Relaxed structures from a DFT study of Mo(C6H6) adsorbed on Mo(110) precovered with 10.7 O per nm²

They can include metastable forms and reference structures, such as a clean host or a free molecule. Learned potentials proposed many of the starting structures, and made any amorphous part.

A slab (C6H6Mo65O12), relaxed in rev-vdW-DF2 with the first 32 atoms held:
89
Lattice="10.9074 0 0 -3.6358 10.2836 0 0 0 25" pbc="T T F"
Mo 0 0 6
Mo 2.727 0 6
Mo 5.454 0 6
Mo 8.181 0 6
Mo -0.909 2.571 6
Mo 1.818 2.571 6
Mo 4.545 2.571 6
Mo 7.272 2.571 6
Mo -1.818 5.142 6
Mo 0.909 5.142 6
Mo 3.636 5.142 6
Mo 6.363 5.142 6
Mo -2.727 7.713 6
Mo 0 7.713 6
Mo 2.727 7.713 6
Mo 5.454 7.713 6
Mo 0.909 1.285 8.226
Mo 3.636 1.285 8.226
Mo 6.363 1.285 8.226
Mo 9.089 1.285 8.226
Mo 0 3.856 8.226
Mo 2.727 3.856 8.226
Mo 5.454 3.856 8.226
Mo 8.181 3.856 8.226
Mo -0.909 6.427 8.226
Mo 1.818 6.427 8.226
Mo 4.545 6.427 8.226
Mo 7.272 6.427 8.226
Mo -1.818 8.998 8.226
Mo 0.909 8.998 8.226
Mo 3.636 8.998 8.226
Mo 6.363 8.998 8.226
Mo 4.58 2.541 10.427
Mo -0.897 2.561 10.443
Mo 1.826 2.554 10.437
Mo 7.315 2.546 10.478
Mo -1.776 5.112 10.503
Mo 0.946 5.134 10.478
Mo 3.648 5.126 10.451
Mo 6.403 5.124 10.473
Mo -2.699 7.69 10.486
Mo 0.023 7.7 10.508
Mo 2.731 7.696 10.493
Mo 5.474 7.719 10.451
Mo -3.617 10.27 10.459
Mo -0.884 10.273 10.47
Mo 1.836 10.268 10.473
Mo 4.547 10.279 10.457
Mo 0.94 1.237 12.554
Mo 2.868 3.78 12.612
Mo 5.595 3.837 12.646
Mo 4.628 6.431 12.646
Mo 6.396 8.905 12.644
Mo 3.636 1.231 12.652
Mo 9.164 1.171 12.713
Mo 6.367 1.266 12.74
Mo 0.174 3.794 12.693
Mo 7.395 6.337 12.735
Mo -0.795 6.363 12.734
Mo 0.951 8.916 12.734
Mo 3.669 8.948 12.717
Mo 8.343 3.77 12.754
Mo -1.83 8.947 12.765
Mo 2.002 6.329 12.875
O 7.757 0.317 13.893
O 2.167 0.386 13.862
O 4.923 0.377 13.896
O 9.77 2.739 13.883
O 6.849 2.904 13.89
O 0.51 5.392 13.931
O 8.682 5.406 13.927
O -0.484 8.011 13.925
O 7.673 8.023 13.91
O 5.025 8.055 13.876
O 5.8 5.42 13.99
O 2.268 8.015 13.961
Mo 3.893 4.931 14.649
H 1.21 3.521 15.609
H 3.206 2.004 15.698
C 2.172 3.903 15.949
C 3.298 3.05 15.994
H 1.437 5.94 16.195
C 2.296 5.278 16.292
H 5.439 2.923 16.412
C 4.554 3.56 16.43
C 3.53 5.763 16.816
C 4.644 4.901 16.89
H 3.628 6.815 17.083
H 5.613 5.297 17.198

A slab (C6H6Mo65O12), relaxed in rev-vdW-DF2 with the first 32 atoms held:
89
Lattice="10.9074 0 0 -3.6358 10.2836 0 0 0 25" pbc="T T F"
Mo 0 0 6
Mo 2.727 0 6
Mo 5.454 0 6
Mo 8.181 0 6
Mo -0.909 2.571 6
Mo 1.818 2.571 6
Mo 4.545 2.571 6
Mo 7.272 2.571 6
Mo -1.818 5.142 6
Mo 0.909 5.142 6
Mo 3.636 5.142 6
Mo 6.363 5.142 6
Mo -2.727 7.713 6
Mo 0 7.713 6
Mo 2.727 7.713 6
Mo 5.454 7.713 6
Mo 0.909 1.285 8.226
Mo 3.636 1.285 8.226
Mo 6.363 1.285 8.226
Mo 9.089 1.285 8.226
Mo 0 3.856 8.226
Mo 2.727 3.856 8.226
Mo 5.454 3.856 8.226
Mo 8.181 3.856 8.226
Mo -0.909 6.427 8.226
Mo 1.818 6.427 8.226
Mo 4.545 6.427 8.226
Mo 7.272 6.427 8.226
Mo -1.818 8.998 8.226
Mo 0.909 8.998 8.226
Mo 3.636 8.998 8.226
Mo 6.363 8.998 8.226
Mo -1.774 5.094 10.438
Mo 3.645 5.129 10.438
Mo -2.67 7.689 10.436
Mo 0.009 7.735 10.441
Mo 4.537 10.207 10.45
Mo -3.622 10.28 10.433
Mo 2.721 0.027 10.47
Mo -0.89 2.531 10.461
Mo 7.283 2.514 10.466
Mo 1.79 2.58 10.527
Mo 4.55 2.572 10.482
Mo 6.418 5.098 10.482
Mo 0.901 5.156 10.488
Mo 2.746 7.707 10.497
Mo 5.505 7.665 10.454
Mo 1.821 10.276 10.486
Mo 9.075 0.906 12.643
Mo 8.264 3.5 12.64
Mo 6.525 8.849 12.598
Mo -1.776 9.201 12.631
Mo 6.39 1.17 12.744
Mo 3.689 1.347 12.722
Mo 5.54 3.73 12.737
Mo 2.784 3.931 12.686
Mo 7.483 6.196 12.65
Mo 4.633 6.315 12.654
Mo 1.923 6.525 12.668
Mo -0.797 6.707 12.689
Mo 1.009 9.059 12.726
Mo -0.079 4.183 12.832
Mo 0.701 1.548 12.857
Mo 3.835 8.805 12.855
O 9.902 2.453 13.705
O -1.77 5.167 13.674
O 2.093 0.559 13.834
O 6.854 2.809 13.936
O 4.059 2.975 13.92
O 1.309 3.268 13.897
O 3.159 5.554 13.885
O -0.516 8.251 13.922
O 7.705 0.228 13.967
O 4.953 0.382 13.961
O 6.02 5.521 13.974
O 2.283 8.087 13.951
Mo 5.832 7.484 14.626
H 9.694 0.212 15.62
H -2.653 9.281 15.644
C 7.34 8.771 15.949
C 6.106 9.459 15.95
H 3.95 9.301 16.22
C 4.905 8.784 16.298
H 8.341 6.871 16.362
C 7.395 7.411 16.379
C 4.973 7.449 16.8
C 6.217 6.784 16.859
H 4.056 6.926 17.074
H 6.253 5.737 17.163

A slab (C6H6Mo65O12), relaxed in rev-vdW-DF2 with the first 32 atoms held:
89
Lattice="10.9074 0 0 -3.6358 10.2836 0 0 0 25" pbc="T T F"
Mo 0 0 6
Mo 2.727 0 6
Mo 5.454 0 6
Mo 8.181 0 6
Mo -0.909 2.571 6
Mo 1.818 2.571 6
Mo 4.545 2.571 6
Mo 7.272 2.571 6
Mo -1.818 5.142 6
Mo 0.909 5.142 6
Mo 3.636 5.142 6
Mo 6.363 5.142 6
Mo -2.727 7.713 6
Mo 0 7.713 6
Mo 2.727 7.713 6
Mo 5.454 7.713 6
Mo 0.909 1.285 8.226
Mo 3.636 1.285 8.226
Mo 6.363 1.285 8.226
Mo 9.089 1.285 8.226
Mo 0 3.856 8.226
Mo 2.727 3.856 8.226
Mo 5.454 3.856 8.226
Mo 8.181 3.856 8.226
Mo -0.909 6.427 8.226
Mo 1.818 6.427 8.226
Mo 4.545 6.427 8.226
Mo 7.272 6.427 8.226
Mo -1.818 8.998 8.226
Mo 0.909 8.998 8.226
Mo 3.636 8.998 8.226
Mo 6.363 8.998 8.226
Mo 4.572 2.549 10.407
Mo 1.828 2.551 10.424
Mo 7.303 2.551 10.43
Mo 6.388 5.127 10.446
Mo -0.892 2.558 10.454
Mo -1.786 5.113 10.497
Mo 0.951 5.117 10.492
Mo 3.656 5.116 10.464
Mo -2.708 7.697 10.491
Mo 0.031 7.691 10.505
Mo 2.747 7.689 10.501
Mo 5.472 7.715 10.455
Mo -3.626 10.278 10.488
Mo -0.89 10.271 10.476
Mo 1.844 10.279 10.483
Mo 4.555 10.277 10.473
Mo 0.911 1.198 12.639
Mo 3.6 1.197 12.645
Mo 2.859 3.734 12.607
Mo 5.63 3.814 12.619
Mo 6.319 1.276 12.68
Mo 9.058 1.277 12.748
Mo 0.179 3.761 12.717
Mo 8.294 3.844 12.661
Mo -0.765 6.369 12.734
Mo 4.662 6.425 12.657
Mo 7.401 6.404 12.719
Mo 0.967 8.885 12.727
Mo 3.682 8.934 12.724
Mo 6.42 8.951 12.722
Mo -1.763 8.9 12.751
Mo 2.019 6.304 12.886
O 2.219 0.33 13.883
O 10.432 0.339 13.879
O 4.927 0.357 13.869
O 7.634 0.366 13.887
O 9.597 2.911 13.875
O 0.525 5.379 13.932
O 8.682 5.426 13.887
O -0.448 7.986 13.949
O 5.008 8.039 13.906
O 7.727 8.016 13.937
O 5.839 5.367 13.992
O 2.279 7.99 13.958
Mo 3.931 4.856 14.633
H 3.01 1.979 15.661
H 1.157 3.667 15.658
C 3.204 3.009 15.966
C 2.158 3.956 15.976
C 2.412 5.311 16.323
H 1.612 6.047 16.259
H 5.326 2.672 16.367
C 4.512 3.396 16.386
C 3.699 5.677 16.817
C 4.729 4.713 16.867
H 3.902 6.712 17.095
H 5.733 5.014 17.167

A slab (C6H6Mo65O12), relaxed in rev-vdW-DF2 with the first 32 atoms held:
89
Lattice="10.9074 0 0 -3.6358 10.2836 0 0 0 25" pbc="T T F"
Mo 0 0 6
Mo 2.727 0 6
Mo 5.454 0 6
Mo 8.181 0 6
Mo -0.909 2.571 6
Mo 1.818 2.571 6
Mo 4.545 2.571 6
Mo 7.272 2.571 6
Mo -1.818 5.142 6
Mo 0.909 5.142 6
Mo 3.636 5.142 6
Mo 6.363 5.142 6
Mo -2.727 7.713 6
Mo 0 7.713 6
Mo 2.727 7.713 6
Mo 5.454 7.713 6
Mo 0.909 1.285 8.226
Mo 3.636 1.285 8.226
Mo 6.363 1.285 8.226
Mo 9.089 1.285 8.226
Mo 0 3.856 8.226
Mo 2.727 3.856 8.226
Mo 5.454 3.856 8.226
Mo 8.181 3.856 8.226
Mo -0.909 6.427 8.226
Mo 1.818 6.427 8.226
Mo 4.545 6.427 8.226
Mo 7.272 6.427 8.226
Mo -1.818 8.998 8.226
Mo 0.909 8.998 8.226
Mo 3.636 8.998 8.226
Mo 6.363 8.998 8.226
Mo 4.564 2.549 10.412
Mo 7.309 2.539 10.435
Mo -0.861 2.556 10.442
Mo 1.819 2.559 10.432
Mo -0.007 0.018 10.532
Mo 5.461 -0.001 10.484
Mo -1.776 5.113 10.493
Mo 3.673 5.116 10.451
Mo 6.41 5.108 10.454
Mo 0.958 5.163 10.464
Mo 0.019 7.707 10.497
Mo 2.731 7.698 10.5
Mo 5.468 7.699 10.45
Mo 8.18 7.702 10.487
Mo -0.919 10.28 10.463
Mo 4.539 10.273 10.474
Mo 3.502 1.204 12.608
Mo 2.892 3.769 12.613
Mo 5.657 3.809 12.627
Mo 8.401 3.752 12.627
Mo 0.352 4.009 12.649
Mo 8.893 1.11 12.737
Mo 6.231 1.263 12.685
Mo 7.418 6.341 12.731
Mo -0.806 6.429 12.748
Mo 4.673 6.407 12.654
Mo -1.824 8.919 12.705
Mo 0.921 8.92 12.741
Mo 3.629 8.895 12.73
Mo 6.371 8.89 12.724
Mo 0.634 1.409 12.89
Mo 2.063 6.353 12.867
O -0.891 2.669 13.634
O 2.046 0.402 13.805
O 10.238 0.196 13.949
O 7.494 0.304 13.934
O 4.813 0.377 13.867
O 8.72 5.333 13.875
O 4.963 7.996 13.918
O 7.695 7.98 13.92
O -0.495 8.059 13.942
O 5.873 5.362 13.989
O 0.526 5.531 13.968
O 2.225 8.024 13.989
Mo 3.953 4.893 14.646
H 1.167 3.735 15.642
H 3.019 2.04 15.689
C 3.208 3.072 15.988
C 2.163 4.022 15.975
H 1.622 6.119 16.221
C 2.417 5.38 16.31
H 5.322 2.731 16.423
C 4.511 3.459 16.422
C 3.7 5.748 16.814
C 4.726 4.782 16.888
H 3.902 6.786 17.079
H 5.728 5.085 17.195

A slab (Mo64O12), relaxed in rev-vdW-DF2 with the first 32 atoms held:
76
Lattice="10.9074 0 0 -3.6358 10.2836 0 0 0 25" pbc="T T F"
Mo 0 0 6
Mo 2.727 0 6
Mo 5.454 0 6
Mo 8.181 0 6
Mo -0.909 2.571 6
Mo 1.818 2.571 6
Mo 4.545 2.571 6
Mo 7.272 2.571 6
Mo -1.818 5.142 6
Mo 0.909 5.142 6
Mo 3.636 5.142 6
Mo 6.363 5.142 6
Mo -2.727 7.713 6
Mo 0 7.713 6
Mo 2.727 7.713 6
Mo 5.454 7.713 6
Mo 0.909 1.285 8.226
Mo 3.636 1.285 8.226
Mo 6.363 1.285 8.226
Mo 9.089 1.285 8.226
Mo 0 3.856 8.226
Mo 2.727 3.856 8.226
Mo 5.454 3.856 8.226
Mo 8.181 3.856 8.226
Mo -0.909 6.427 8.226
Mo 1.818 6.427 8.226
Mo 4.545 6.427 8.226
Mo 7.272 6.427 8.226
Mo -1.818 8.998 8.226
Mo 0.909 8.998 8.226
Mo 3.636 8.998 8.226
Mo 6.363 8.998 8.226
Mo 4.581 2.545 10.426
Mo 9.995 2.567 10.44
Mo 7.297 2.547 10.485
Mo 1.82 2.575 10.467
Mo -1.776 5.107 10.493
Mo 0.933 5.136 10.453
Mo 3.642 5.124 10.453
Mo 6.392 5.11 10.497
Mo -2.677 7.679 10.496
Mo 0.034 7.7 10.488
Mo 2.73 7.717 10.46
Mo 5.474 7.698 10.487
Mo -3.616 10.261 10.455
Mo -0.877 10.277 10.476
Mo 1.831 10.279 10.479
Mo 4.547 10.279 10.458
Mo 0.918 1.226 12.555
Mo 2.835 3.823 12.572
Mo 9.145 1.137 12.692
Mo 3.628 1.275 12.673
Mo 8.299 3.772 12.728
Mo 5.498 3.878 12.673
Mo 7.421 6.338 12.739
Mo -0.777 6.366 12.732
Mo 2.011 6.419 12.736
Mo 4.636 6.434 12.652
Mo -1.797 8.934 12.749
Mo 0.973 8.936 12.721
Mo 6.416 8.912 12.671
Mo 3.698 8.984 12.71
Mo 6.341 1.29 12.756
Mo 0.093 3.712 12.762
O 2.156 0.373 13.833
O 1.426 4.789 13.811
O 7.738 0.33 13.901
O 4.908 0.361 13.884
O 9.689 2.735 13.886
O 6.799 2.938 13.875
O 8.759 5.41 13.901
O 5.909 5.498 13.863
O -0.444 7.971 13.901
O 2.31 7.996 13.917
O 5.026 8.033 13.87
O 7.7 8.034 13.913
